Relaxed structures: P43212 SiO2(100) on P63mc CdS(0001)A

2 cells of SiO2(100) on 8 of CdS(0001)A, with [001] along [11-20]; the film is strained by −3.5% and −4.4% in the plane and +1.5% along its normal. The learned potential PET-MAD placed the film on the substrate, for up to three pairs of terminations. DFT then relaxed up to 6 Å on each side of the interface, with the rest of the substrate held and the rest of the film rigid, and the same atoms of each slab alone.

The interface (56 Cd, 120 O, 56 S and 60 Si atoms), relaxed in r2SCAN+rVV10:
292
Lattice="8.2985 0 0 0 14.3734 0 0 0 56" pbc="T T F"
Cd 8.237 2.398 7.014
Cd 4.087 9.585 7.014
S 4.138 4.802 7.945
S 8.287 11.988 7.945
S 1.906 1.29 8.311
S 6.316 1.287 8.309
S 8.284 4.655 8.311
S 2.167 8.474 8.309
S 6.056 8.477 8.311
S 4.135 11.841 8.311
Cd 4.098 2.542 8.97
Cd 2.188 5.937 8.969
Cd 6.08 5.955 8.986
Cd 8.247 9.729 8.97
Cd 1.93 13.142 8.986
Cd 6.338 13.124 8.969
Cd 8.265 2.427 9.715
Cd 4.116 9.613 9.715
S 4.149 2.393 11.579
S 2.072 5.99 11.583
S 6.226 5.99 11.59
S 0 9.58 11.579
S 2.077 13.177 11.59
S 6.221 13.177 11.583
S 0.002 2.389 12.087
S 4.152 9.576 12.087
Cd 2.075 1.198 12.505
Cd 6.224 1.198 12.505
Cd 0 4.791 12.505
Cd 4.149 4.791 12.505
Cd 2.075 8.384 12.505
Cd 6.224 8.384 12.505
Cd 0 11.978 12.505
Cd 4.149 11.978 12.505
S 2.075 1.198 15.046
S 6.224 1.198 15.046
S 0 4.791 15.046
S 4.149 4.791 15.046
S 2.075 8.384 15.046
S 6.224 8.384 15.046
S 0 11.978 15.046
S 4.149 11.978 15.046
Cd 0 2.396 15.886
Cd 4.149 2.396 15.886
Cd 2.075 5.989 15.886
Cd 6.224 5.989 15.886
Cd 0 9.582 15.886
Cd 4.149 9.582 15.886
Cd 2.075 13.176 15.886
Cd 6.224 13.176 15.886
S 0 2.396 18.427
S 4.149 2.396 18.427
S 2.075 5.989 18.427
S 6.224 5.989 18.427
S 0 9.582 18.427
S 4.149 9.582 18.427
S 2.075 13.176 18.427
S 6.224 13.176 18.427
Cd 2.075 1.198 19.266
Cd 6.224 1.198 19.266
Cd 0 4.791 19.266
Cd 4.149 4.791 19.266
Cd 2.075 8.384 19.266
Cd 6.224 8.384 19.266
Cd 0 11.978 19.266
Cd 4.149 11.978 19.266
S 2.075 1.198 21.807
S 6.224 1.198 21.807
S 0 4.791 21.807
S 4.149 4.791 21.807
S 2.075 8.384 21.807
S 6.224 8.384 21.807
S 0 11.978 21.807
S 4.149 11.978 21.807
Cd 0 2.396 22.646
Cd 4.149 2.396 22.646
Cd 2.075 5.989 22.646
Cd 6.224 5.989 22.646
Cd 0 9.582 22.646
Cd 4.149 9.582 22.646
Cd 2.075 13.176 22.646
Cd 6.224 13.176 22.646
S 6.227 13.264 25.138
S 8.297 2.323 25.207
S 4.073 2.737 25.204
S 6.005 5.959 25.176
S 1.937 6.055 25.151
S 0.04 9.609 25.193
S 4.236 9.747 25.195
S 2.253 13.117 25.161
Cd 8.155 4.776 25.42
Cd 0.044 12.072 25.481
Cd 2.227 1.205 25.928
Cd 6.03 1.398 26.009
Cd 6.185 8.382 25.996
Cd 2.139 8.531 26.056
Cd 4.341 12.09 26.343
Cd 3.904 5.248 26.578
S 3.091 7.463 28.078
S 6.073 0.385 28.233
S 2.379 0.416 28.29
S 6.952 7.886 28.289
S 4.802 4.292 28.819
Cd 0.059 0.999 28.863
Cd 7.416 5.536 28.905
S 4.151 11.498 28.879
Cd 4.338 1.735 29.411
Cd 4.88 8.646 29.54
S 0.158 3.41 29.749
S 0.418 10.436 29.776
Cd 1.938 12.609 29.817
Cd 1.572 8.165 29.92
O 0.311 6.557 30.646
O 0.339 13.82 30.582
Si 5.074 12.037 30.768
Si 5.031 4.846 30.879
O 6.039 6.121 31.081
O 5.852 10.636 31.055
O 6.076 13.243 31.082
O 3.481 8.529 31.212
O 3.739 1.191 31.315
Si 7.238 2.87 31.432
O 5.747 3.503 31.406
Si 7.348 10.058 31.357
O 7.038 1.278 31.505
Si 7.414 6.9 31.635
O 7.03 8.485 31.57
Si 7.42 14.065 31.573
O 3.661 5.066 31.673
O 3.722 12.199 31.68
Si 3.112 1.242 32.741
O 7.893 3.523 32.742
O 7.856 10.75 32.719
O 1.687 2.029 32.837
Si 3.075 8.458 32.757
O 1.619 9.183 32.903
O 7.736 6.463 33.145
O 7.762 13.667 33.104
Si 3.178 5.424 33.19
Si 3.199 12.61 33.194
O 2.766 6.959 33.252
O 2.733 14.119 33.259
O 1.915 11.711 33.509
Si 0.957 3.256 33.559
O 1.902 4.555 33.58
Si 0.909 10.467 33.561
O 4.122 9.11 33.818
O 4.067 1.908 33.89
O 4.393 5.202 34.222
O 4.388 12.364 34.233
O 6.428 0.904 34.596
O 6.429 8.093 34.611
Si 7.417 14.018 34.638
Si 7.405 6.825 34.677
Si 5.166 1.781 35.053
O 0.491 2.969 35.07
Si 5.168 8.971 35.052
O 0.458 10.197 35.072
O 5.723 3.243 35.386
O 6.701 5.588 35.421
O 5.717 10.429 35.394
O 6.708 12.772 35.38
Si 5.312 4.779 35.471
O 0.435 7.088 35.549
Si 5.323 11.971 35.476
O 0.435 14.258 35.539
O 4.56 1.152 36.411
O 4.56 8.338 36.411
Si 1.014 3.323 36.542
Si 1.014 10.51 36.542
O 1.395 4.855 36.719
O 1.395 12.042 36.719
O 2.393 2.541 36.792
O 2.393 9.728 36.792
O 4.602 5.103 36.881
Si 1.033 6.391 36.892
O 4.602 12.289 36.881
Si 1.033 13.578 36.892
O 2.408 7.136 37.184
O 2.408 14.323 37.184
Si 3.248 1.298 37.331
Si 3.248 8.484 37.331
O 8.204 2.881 37.61
O 8.204 10.067 37.61
O 0.044 6.552 38.143
O 0.044 13.739 38.143
Si 5.004 4.892 38.422
Si 5.004 12.079 38.422
O 5.856 3.553 38.551
O 5.856 10.739 38.551
O 3.643 1.494 38.876
Si 7.212 2.787 38.87
O 3.643 8.681 38.876
Si 7.212 9.974 38.87
O 5.869 6.128 38.962
O 5.869 13.315 38.962
O 6.812 1.27 39.102
O 6.812 8.457 39.102
Si 7.231 6.928 39.227
Si 7.231 14.115 39.227
O 3.692 4.76 39.34
O 3.692 11.946 39.34
O 7.837 3.398 40.224
O 7.837 10.584 40.224
Si 3.078 1.213 40.358
Si 3.078 8.4 40.358
O 2.699 6.867 40.534
O 2.699 14.054 40.534
O 1.694 1.989 40.604
O 1.694 9.176 40.604
Si 3.068 5.334 40.709
O 7.804 6.621 40.698
Si 3.068 12.52 40.709
O 7.804 13.807 40.698
O 1.7 4.58 41.004
O 1.7 11.766 41.004
Si 0.848 3.239 41.145
Si 0.848 10.426 41.145
O 4.179 1.661 41.43
O 4.179 8.848 41.43
O 4.058 5.184 41.963
O 4.058 12.371 41.963
Si 7.396 6.832 42.237
Si 7.396 14.018 42.237
O 6.533 0.978 42.358
O 6.533 8.165 42.358
Si 5.182 1.75 42.682
O 0.451 3.044 42.691
Si 5.182 8.937 42.682
O 0.451 10.231 42.691
O 6.537 5.593 42.777
O 6.537 12.779 42.777
O 5.588 3.268 42.905
O 5.588 10.454 42.905
Si 5.172 4.795 43.04
Si 5.172 11.982 43.04
O 0.408 6.971 43.157
O 0.408 14.158 43.157
O 4.395 1.121 43.966
O 4.395 8.308 43.966
Si 0.816 3.179 44.252
Si 0.816 10.366 44.252
Si 0.863 6.3 44.516
Si 0.863 13.487 44.516
O 2.174 2.388 44.627
O 1.151 4.724 44.554
O 4.78 5.109 44.616
O 2.174 9.575 44.627
O 1.151 11.911 44.554
O 4.78 12.296 44.616
Si 3.152 1.15 45.009
O 2.233 7 44.974
Si 3.152 8.337 45.009
O 2.233 14.187 44.974
O 7.885 2.689 45.201
O 7.885 9.876 45.201
O 7.784 6.607 45.285
O 7.784 13.794 45.285
Si 4.957 4.898 46.234
Si 4.957 12.085 46.234
O 5.622 3.393 46.413
O 5.622 10.58 46.413
O 3.745 1.221 46.492
O 3.745 8.408 46.492
Si 7.024 2.611 46.585
Si 7.024 9.798 46.585
Si 7.459 6.725 46.835
Si 7.459 13.912 46.835
O 3.426 5.114 46.858
O 3.426 12.301 46.858
O 6.071 5.861 47.006
O 6.071 13.047 47.006
O 7.063 1.092 47.152
O 7.063 8.278 47.152
O 0.661 6.253 47.444
O 0.661 13.44 47.444
O 7.9 3.482 47.721
O 7.9 10.668 47.721
Si 2.249 5.815 47.821
Si 2.249 13.002 47.821
O 1.771 1.931 47.981
O 1.771 9.118 47.981
Si 3.406 1.335 48.104
Si 3.406 8.522 48.104
Si 1.087 3.298 48.206
Si 1.087 10.485 48.206
O 2.964 7.001 48.587
O 2.964 14.188 48.587
O 1.849 4.529 48.809
O 1.849 11.716 48.809
O 4.323 2.175 48.987
O 4.323 9.362 48.987

The strained slab of P43212 SiO2(100) alone (120 O and 60 Si atoms), relaxed in r2SCAN+rVV10:
180
Lattice="8.2985 0 0 0 14.3734 0 0 0 32" pbc="T T F"
O 0.185 5.92 6.841
O 0.185 13.107 6.841
O 6.013 3.607 6.992
O 6.013 10.794 6.993
O 7.137 1.133 7.203
O 7.137 8.319 7.203
Si 5.244 4.846 7.566
Si 5.244 12.033 7.566
Si 7.558 6.789 7.683
Si 7.558 13.976 7.683
O 5.913 6.215 7.792
O 5.913 13.402 7.792
Si 6.413 2.317 7.967
Si 6.413 9.503 7.967
O 3.771 4.654 8.083
O 3.771 11.841 8.083
O 4.825 1.872 8.351
O 4.825 9.059 8.351
O 2.913 7.042 8.632
O 2.913 14.229 8.633
O 1.927 2.275 8.799
O 1.927 9.462 8.799
O 7.578 3.009 8.949
O 7.577 10.196 8.949
Si 3.317 1.408 8.95
Si 3.317 8.595 8.95
Si 2.874 5.524 9.201
Si 2.874 12.711 9.201
O 7.88 6.914 9.3
O 7.879 14.1 9.3
O 1.475 4.741 9.387
O 1.475 11.928 9.387
Si 0.809 3.237 9.563
Si 0.809 10.424 9.563
O 3.643 1.514 10.501
O 3.643 8.701 10.501
O 3.728 5.458 10.594
O 3.728 12.645 10.594
O 6.392 1.142 10.833
Si 7.299 6.983 10.783
O 6.392 8.329 10.833
Si 7.299 14.169 10.783
O 0.621 3.033 11.185
O 5.282 3.413 11.235
O 6.319 5.745 11.166
O 0.621 10.22 11.185
O 5.282 10.6 11.235
O 6.319 12.932 11.166
Si 5.014 1.834 11.275
Si 5.014 9.021 11.275
Si 4.957 4.962 11.538
Si 4.957 12.148 11.538
O 0.255 7.005 11.815
O 0.254 14.191 11.815
O 4.555 1.154 12.631
O 4.555 8.341 12.631
Si 1.009 3.325 12.762
Si 1.009 10.512 12.762
O 1.39 4.857 12.939
O 1.39 12.044 12.939
O 2.388 2.543 13.011
O 2.388 9.73 13.011
O 4.597 5.105 13.101
Si 1.028 6.394 13.111
O 4.597 12.292 13.101
Si 1.028 13.581 13.111
O 2.402 7.138 13.404
O 2.402 14.325 13.404
Si 3.243 1.3 13.551
Si 3.243 8.486 13.551
O 8.199 2.883 13.83
O 8.199 10.07 13.83
O 0.038 6.555 14.363
O 0.038 13.741 14.363
Si 4.999 4.894 14.641
Si 4.999 12.081 14.641
O 5.85 3.555 14.771
O 5.85 10.742 14.771
O 3.638 1.496 15.096
Si 7.207 2.79 15.09
O 3.638 8.683 15.096
Si 7.207 9.976 15.09
O 5.863 6.13 15.182
O 5.863 13.317 15.182
O 6.807 1.273 15.321
O 6.807 8.459 15.321
Si 7.225 6.931 15.446
Si 7.225 14.117 15.446
O 3.687 4.762 15.56
O 3.687 11.948 15.56
O 7.832 3.4 16.444
O 7.832 10.587 16.444
Si 3.073 1.215 16.578
Si 3.073 8.402 16.578
O 1.689 1.992 16.824
O 2.694 6.87 16.754
O 1.689 9.178 16.824
O 2.694 14.056 16.754
Si 3.063 5.336 16.929
O 7.799 6.623 16.917
Si 3.063 12.523 16.929
O 7.799 13.81 16.917
O 1.695 4.582 17.224
O 1.695 11.769 17.224
Si 0.843 3.241 17.365
Si 0.843 10.428 17.365
O 4.174 1.663 17.65
O 4.174 8.85 17.65
O 4.053 5.186 18.182
O 4.053 12.373 18.182
Si 7.391 6.834 18.456
Si 7.391 14.021 18.456
O 6.528 0.98 18.578
O 6.528 8.167 18.578
Si 5.177 1.753 18.902
O 0.446 3.046 18.91
Si 5.177 8.939 18.902
O 0.446 10.233 18.91
O 6.532 5.595 18.997
O 6.532 12.781 18.997
O 5.582 3.27 19.125
O 5.582 10.457 19.125
Si 5.167 4.798 19.26
Si 5.167 11.984 19.26
O 0.403 6.973 19.377
O 0.403 14.16 19.377
O 4.39 1.123 20.186
O 4.39 8.31 20.186
Si 0.811 3.181 20.471
Si 0.811 10.368 20.471
Si 0.858 6.303 20.736
Si 0.858 13.489 20.736
O 2.168 2.39 20.847
O 1.146 4.727 20.773
O 4.775 5.111 20.836
O 2.168 9.577 20.847
O 1.146 11.913 20.773
O 4.775 12.298 20.836
Si 3.147 1.153 21.229
O 2.228 7.002 21.194
Si 3.147 8.339 21.229
O 2.228 14.189 21.194
O 7.88 2.691 21.421
O 7.88 9.878 21.421
O 7.779 6.609 21.505
O 7.779 13.796 21.505
Si 4.952 4.901 22.454
Si 4.952 12.087 22.454
O 5.617 3.396 22.632
O 5.617 10.582 22.632
O 3.74 1.223 22.712
O 3.74 8.41 22.712
Si 7.019 2.613 22.804
Si 7.019 9.8 22.804
O 3.421 5.117 23.077
Si 7.454 6.728 23.055
O 3.421 12.303 23.077
Si 7.454 13.914 23.055
O 6.066 5.863 23.226
O 6.066 13.05 23.226
O 7.058 1.094 23.371
O 7.058 8.281 23.371
O 0.656 6.255 23.663
O 0.656 13.442 23.663
O 7.894 3.484 23.941
O 7.894 10.671 23.941
Si 2.244 5.818 24.041
Si 2.244 13.004 24.041
O 1.766 1.934 24.201
O 1.766 9.12 24.201
Si 3.401 1.337 24.324
Si 3.401 8.524 24.324
Si 1.082 3.3 24.426
Si 1.082 10.487 24.426
O 2.959 7.004 24.807
O 2.959 14.19 24.807
O 1.844 4.531 25.029
O 1.844 11.718 25.029
O 4.318 2.178 25.207
O 4.318 9.364 25.207

The interface (56 Cd, 120 O, 56 S and 60 Si atoms), relaxed in r2SCAN+rVV10:
292
Lattice="8.2985 0 0 0 14.3734 0 0 0 56" pbc="T T F"
S 2.058 1.144 6.564
S 4.183 4.824 6.568
S 8.237 4.819 6.566
S 6.208 8.331 6.564
S 0.034 12.01 6.568
S 4.087 12.005 6.566
Cd 0.375 2.621 7.548
Cd 3.745 2.622 7.544
Cd 2.059 5.546 7.544
Cd 6.212 5.992 7.525
Cd 4.524 9.808 7.548
Cd 7.895 9.809 7.544
Cd 6.208 12.733 7.544
Cd 2.062 13.179 7.525
S 4.146 2.396 10.036
S 8.284 2.397 10.039
S 2.067 5.999 10.035
S 4.135 9.584 10.039
S 8.295 9.582 10.036
S 6.216 13.185 10.035
S 6.216 5.993 10.09
S 2.066 13.18 10.09
Cd 2.066 1.191 10.871
Cd 6.214 1.201 10.871
Cd 4.15 4.8 10.871
Cd 8.281 4.802 10.871
Cd 2.065 8.388 10.871
Cd 6.215 8.378 10.871
Cd 0.001 11.986 10.871
Cd 4.132 11.988 10.871
S 2.075 1.198 13.412
S 6.224 1.198 13.412
S 0 4.791 13.412
S 4.149 4.791 13.412
S 2.075 8.384 13.412
S 6.224 8.384 13.412
S 0 11.978 13.412
S 4.149 11.978 13.412
Cd 0 2.396 14.252
Cd 4.149 2.396 14.252
Cd 2.075 5.989 14.252
Cd 6.224 5.989 14.252
Cd 0 9.582 14.252
Cd 4.149 9.582 14.252
Cd 2.075 13.176 14.252
Cd 6.224 13.176 14.252
S 0 2.396 16.793
S 4.149 2.396 16.793
S 2.075 5.989 16.793
S 6.224 5.989 16.793
S 0 9.582 16.793
S 4.149 9.582 16.793
S 2.075 13.176 16.793
S 6.224 13.176 16.793
Cd 2.075 1.198 17.632
Cd 6.224 1.198 17.632
Cd 0 4.791 17.632
Cd 4.149 4.791 17.632
Cd 2.075 8.384 17.632
Cd 6.224 8.384 17.632
Cd 0 11.978 17.632
Cd 4.149 11.978 17.632
S 2.075 1.198 20.173
S 6.224 1.198 20.173
S 0 4.791 20.173
S 4.149 4.791 20.173
S 2.075 8.384 20.173
S 6.224 8.384 20.173
S 0 11.978 20.173
S 4.149 11.978 20.173
Cd 0 2.396 21.013
Cd 4.149 2.396 21.013
Cd 2.075 5.989 21.013
Cd 6.224 5.989 21.013
Cd 0 9.582 21.013
Cd 4.149 9.582 21.013
Cd 2.075 13.176 21.013
Cd 6.224 13.176 21.013
S 0 2.396 23.553
S 4.149 2.396 23.553
S 2.075 5.989 23.553
S 6.224 5.989 23.553
S 0 9.582 23.553
S 4.149 9.582 23.553
S 2.075 13.176 23.553
S 6.224 13.176 23.553
Cd 2.064 1.197 24.279
Cd 6.237 1.21 24.315
Cd 4.133 11.967 24.344
Cd 4.135 4.792 24.39
Cd 2.079 8.389 24.368
Cd 6.221 8.408 24.382
Cd 0.011 4.786 24.5
Cd 0.036 11.961 24.508
S 1.778 1.085 26.755
S 6.28 1.264 26.837
S 4.267 11.841 26.848
S 4.105 4.564 26.943
S 2.014 8.376 26.88
S 6.161 8.555 26.9
S 8.289 4.886 27.095
S 0.181 11.983 27.152
Cd 6.298 13.196 27.184
Cd 3.97 2.062 27.386
Cd 6.047 6.111 27.39
Cd 0.015 9.516 27.841
Cd 0.027 2.465 27.913
Cd 2.301 6.088 27.899
Cd 2.408 13.219 27.889
Cd 3.983 9.46 28.081
O 3.783 0.387 28.911
O 4.132 7.214 28.9
O 8.116 1.529 29.849
O 6.274 6.069 29.882
O 8.279 8.852 29.904
S 3.194 11.25 29.945
O 5.751 13.338 29.977
Si 4.661 0.242 30.201
S 1.44 4.675 30.167
Si 4.993 7.136 30.225
O 5.531 1.528 30.606
Si 7.434 5.164 30.621
O 5.684 8.543 30.633
O 6.698 10.869 30.556
O 6.807 3.711 30.701
Si 7.048 2.089 30.853
Si 7.123 9.255 30.869
Si 6.606 12.376 30.859
O 3.994 6.8 31.488
O 3.787 14.21 31.508
O 2.332 2.1 31.771
O 2.376 9.039 31.82
Si 2.579 10.656 31.844
O 7.602 5.965 32.007
O 7.457 13.04 31.988
Si 2.243 3.68 32.082
O 1.192 11.436 32.304
Si 2.742 0.665 32.413
O 7.402 1.835 32.431
Si 2.948 7.653 32.407
O 7.434 9.165 32.462
O 1.449 14.106 32.629
O 1.726 6.68 32.835
Si 0.547 12.803 32.855
O 0.972 4.117 32.972
O 3.545 4.079 32.995
Si 0.498 5.673 33.044
O 3.599 11.045 33.069
O 3.463 0.953 33.83
O 3.71 8.092 33.757
Si 6.885 2.154 33.916
O 5.936 3.465 33.916
Si 6.939 9.414 33.968
O 6.021 10.75 33.992
Si 4.579 4.258 34.268
Si 4.579 11.42 34.289
O 4.729 13.03 34.341
O 4.901 5.828 34.435
O 0.056 12.746 34.385
O 6.056 0.877 34.48
O 8.124 5.755 34.481
O 6.176 8.13 34.598
Si 4.604 0.219 34.713
Si 4.745 7.396 34.758
O 8.146 2.363 34.915
O 8.234 9.633 34.909
O 4.096 3.723 35.755
O 4.096 10.91 35.755
Si 0.55 5.895 35.886
Si 0.55 13.081 35.886
O 0.931 0.24 36.063
O 1.929 5.112 36.136
O 0.931 7.426 36.063
O 1.929 12.299 36.136
O 4.138 0.487 36.226
Si 0.57 1.776 36.236
O 4.138 7.674 36.226
Si 0.57 8.963 36.236
O 1.944 2.521 36.529
O 1.944 9.707 36.529
Si 2.785 3.869 36.675
Si 2.785 11.056 36.675
O 7.74 5.452 36.954
O 7.74 12.639 36.954
O 7.878 1.937 37.487
O 7.878 9.124 37.487
Si 4.54 0.277 37.766
Si 4.54 7.464 37.766
O 5.392 6.124 37.895
O 5.392 13.311 37.895
O 3.179 4.066 38.221
Si 6.748 5.359 38.214
O 3.179 11.252 38.221
Si 6.748 12.545 38.214
O 5.405 1.513 38.306
O 5.405 8.7 38.306
O 6.349 3.842 38.446
O 6.349 11.028 38.446
Si 6.767 2.313 38.571
Si 6.767 9.5 38.571
O 3.228 0.144 38.684
O 3.228 7.331 38.684
O 7.374 5.969 39.569
O 7.374 13.156 39.569
Si 2.614 3.784 39.702
Si 2.614 10.971 39.702
O 2.236 2.252 39.879
O 1.23 4.561 39.949
O 2.236 9.439 39.879
O 1.23 11.747 39.949
O 7.34 2.005 40.042
O 7.34 9.192 40.042
Si 2.604 0.718 40.053
Si 2.604 7.905 40.053
O 1.236 7.151 40.349
O 1.236 14.338 40.349
Si 0.385 5.81 40.49
Si 0.385 12.997 40.49
O 3.715 4.232 40.775
O 3.715 11.419 40.775
O 3.594 0.569 41.307
O 3.594 7.756 41.307
Si 6.932 2.216 41.581
Si 6.932 9.403 41.581
O 6.069 3.549 41.703
O 6.069 10.736 41.703
Si 4.718 4.322 42.026
O 8.286 5.615 42.035
Si 4.718 11.508 42.026
O 8.286 12.802 42.035
O 6.073 0.977 42.121
O 6.073 8.164 42.121
O 5.124 5.839 42.249
O 5.124 13.026 42.249
Si 4.708 0.18 42.385
Si 4.708 7.367 42.385
O 8.242 2.356 42.501
O 8.242 9.543 42.501
O 4.054 3.624 43.321
O 4.054 10.811 43.321
Si 0.486 5.797 43.549
Si 0.486 12.984 43.549
O 1.9 5.054 43.757
O 1.9 12.24 43.757
O 0.729 0.174 43.863
O 4.156 0.543 43.867
Si 0.524 1.75 43.866
O 0.729 7.361 43.863
O 4.156 7.729 43.867
Si 0.524 8.936 43.866
O 1.874 2.47 44.287
Si 2.784 3.816 44.312
O 1.874 9.656 44.287
Si 2.784 11.003 44.312
O 7.645 5.215 44.539
O 7.645 12.402 44.539
O 7.702 2.043 45.054
O 7.702 9.23 45.054
Si 4.497 0.301 45.412
Si 4.497 7.488 45.412
O 5.436 6.217 45.537
O 5.436 13.403 45.537
O 3.39 3.997 45.759
O 3.39 11.184 45.759
Si 6.481 2.576 45.854
Si 6.833 5.515 45.917
Si 6.481 9.763 45.854
Si 6.833 12.702 45.917
O 5.268 1.62 46.052
O 5.268 8.807 46.052
O 3.137 0.255 46.28
O 3.137 7.442 46.28
O 6.438 3.998 46.465
O 6.438 11.184 46.465
O 7.616 6.364 46.994
O 7.616 13.551 46.994
O 1.347 4.806 47.12
O 1.347 11.993 47.12
Si 2.855 4.181 47.328
Si 2.855 11.367 47.328
Si 2.36 0.985 47.464
Si 2.36 8.172 47.464
O 2.552 2.504 47.707
O 2.552 9.69 47.707
Si 0.479 5.813 48.099
Si 0.479 12.999 48.099
O 1.328 0.117 48.223
O 3.834 4.94 48.228
O 1.328 7.303 48.223
O 3.834 12.127 48.228
O 8.265 5.256 49.429
O 8.265 12.442 49.429

The strained slab of P43212 SiO2(100) alone (120 O and 60 Si atoms), relaxed in r2SCAN+rVV10:
180
Lattice="8.2985 0 0 0 14.3734 0 0 0 34.56" pbc="T T F"
O 4.054 0.841 7.063
O 4.053 8.027 7.063
O 5.481 5.946 8.216
O 5.481 13.133 8.216
Si 4.63 0.257 8.335
O 8.03 1.044 8.274
Si 4.629 7.443 8.334
O 8.03 8.231 8.274
O 6.739 3.541 8.649
O 6.739 10.728 8.649
Si 6.551 5.062 8.888
Si 6.551 12.249 8.888
Si 7.023 1.868 9.074
Si 7.022 9.054 9.074
O 5.525 1.244 9.341
O 5.524 8.43 9.341
O 3.513 6.859 9.508
O 3.513 14.046 9.508
O 2.325 2.087 9.937
O 2.325 9.274 9.937
O 7.312 5.741 10.122
O 7.312 12.928 10.122
O 1.207 4.487 10.429
O 1.207 11.674 10.429
Si 2.676 0.567 10.492
Si 2.409 3.512 10.526
Si 2.676 7.753 10.492
Si 2.409 10.699 10.526
O 7.538 2.154 10.65
O 7.538 9.34 10.65
O 1.265 7.082 10.89
O 1.265 14.268 10.89
Si 0.358 5.783 10.997
Si 0.358 12.97 10.997
O 3.647 4 11.333
O 3.647 11.187 11.333
O 3.452 0.884 11.905
O 3.452 8.071 11.905
Si 6.944 2.29 12.096
Si 6.944 9.477 12.096
O 6.084 3.661 12.212
O 6.084 10.848 12.212
O 6.037 1.06 12.646
Si 4.7 4.349 12.552
O 0.007 5.568 12.555
O 4.865 5.928 12.576
O 6.037 8.246 12.646
Si 4.7 11.536 12.552
O 0.007 12.754 12.555
O 4.865 13.115 12.575
Si 4.624 0.313 12.852
Si 4.624 7.499 12.852
O 8.223 2.441 13.087
O 8.223 9.628 13.087
O 4.102 3.725 13.911
O 4.102 10.912 13.911
Si 0.556 5.897 14.042
Si 0.556 13.084 14.042
O 0.937 0.242 14.219
O 0.937 7.429 14.219
O 1.935 5.115 14.292
O 1.935 12.301 14.292
O 4.144 0.49 14.381
Si 0.576 1.778 14.392
O 4.144 7.676 14.381
Si 0.576 8.965 14.392
O 1.95 2.523 14.684
O 1.95 9.71 14.684
Si 2.791 3.871 14.831
Si 2.791 11.058 14.831
O 7.747 5.454 15.11
O 7.747 12.641 15.11
O 7.884 1.939 15.643
O 7.884 9.126 15.643
Si 4.546 0.279 15.921
Si 4.546 7.466 15.921
O 5.398 6.126 16.051
O 5.398 13.313 16.051
O 3.185 4.068 16.376
Si 6.755 5.361 16.37
O 3.185 11.254 16.376
Si 6.755 12.548 16.37
O 5.411 1.515 16.462
O 5.411 8.702 16.462
O 6.355 3.844 16.602
O 6.355 11.031 16.602
Si 6.773 2.315 16.727
Si 6.773 9.502 16.727
O 3.235 0.146 16.84
O 3.235 7.333 16.84
O 7.38 5.971 17.724
O 7.38 13.158 17.724
Si 2.62 3.787 17.858
Si 2.62 10.973 17.858
O 2.241 2.254 18.034
O 2.241 9.441 18.034
O 1.236 4.563 18.104
O 1.236 11.749 18.104
Si 2.61 0.721 18.209
O 7.346 2.008 18.198
Si 2.61 7.907 18.209
O 7.346 9.194 18.198
O 1.242 7.153 18.504
O 1.242 14.34 18.504
Si 0.391 5.813 18.645
Si 0.391 12.999 18.645
O 3.721 4.235 18.93
O 3.721 11.421 18.93
O 3.6 0.571 19.462
O 3.6 7.758 19.462
Si 6.938 2.218 19.737
Si 6.938 9.405 19.737
O 6.075 3.551 19.858
O 6.075 10.738 19.858
Si 4.724 4.324 20.182
O 8.292 5.618 20.19
Si 4.724 11.511 20.182
O 8.292 12.804 20.19
O 6.079 0.979 20.277
O 6.079 8.166 20.277
O 5.13 5.841 20.405
O 5.13 13.028 20.405
Si 4.714 0.182 20.54
Si 4.714 7.369 20.54
O 8.248 2.358 20.657
O 8.248 9.545 20.657
O 4.06 3.627 21.477
O 4.06 10.813 21.477
Si 0.492 5.8 21.704
Si 0.492 12.986 21.704
O 1.906 5.056 21.913
O 1.906 12.243 21.913
O 0.735 0.177 22.019
O 4.162 0.545 22.023
Si 0.53 1.752 22.022
O 0.735 7.363 22.019
O 4.162 7.732 22.023
Si 0.53 8.939 22.022
O 1.88 2.472 22.443
O 1.88 9.659 22.443
Si 2.79 3.819 22.468
Si 2.79 11.005 22.468
O 7.651 5.218 22.695
O 7.651 12.404 22.695
O 7.708 2.045 23.21
O 7.708 9.232 23.21
Si 4.503 0.303 23.568
Si 4.503 7.49 23.568
O 5.442 6.219 23.693
O 5.442 13.406 23.693
O 3.396 3.999 23.915
O 3.396 11.186 23.915
Si 6.487 2.579 24.01
Si 6.487 9.765 24.01
Si 6.839 5.518 24.073
Si 6.839 12.704 24.073
O 5.274 1.623 24.208
O 5.274 8.809 24.208
O 3.143 0.257 24.436
O 3.143 7.444 24.436
O 6.444 4 24.62
O 6.444 11.187 24.62
O 7.622 6.366 25.149
O 7.622 13.553 25.149
O 1.353 4.808 25.275
O 1.353 11.995 25.275
Si 2.861 4.183 25.483
Si 2.861 11.37 25.483
Si 2.365 0.987 25.619
Si 2.365 8.174 25.619
O 2.558 2.506 25.863
O 2.558 9.693 25.863
Si 0.485 5.815 26.255
Si 0.485 13.002 26.255
O 1.334 0.119 26.378
O 3.84 4.942 26.384
O 1.334 7.306 26.378
O 3.84 12.129 26.384
O 8.271 5.258 27.585
O 8.271 12.445 27.585
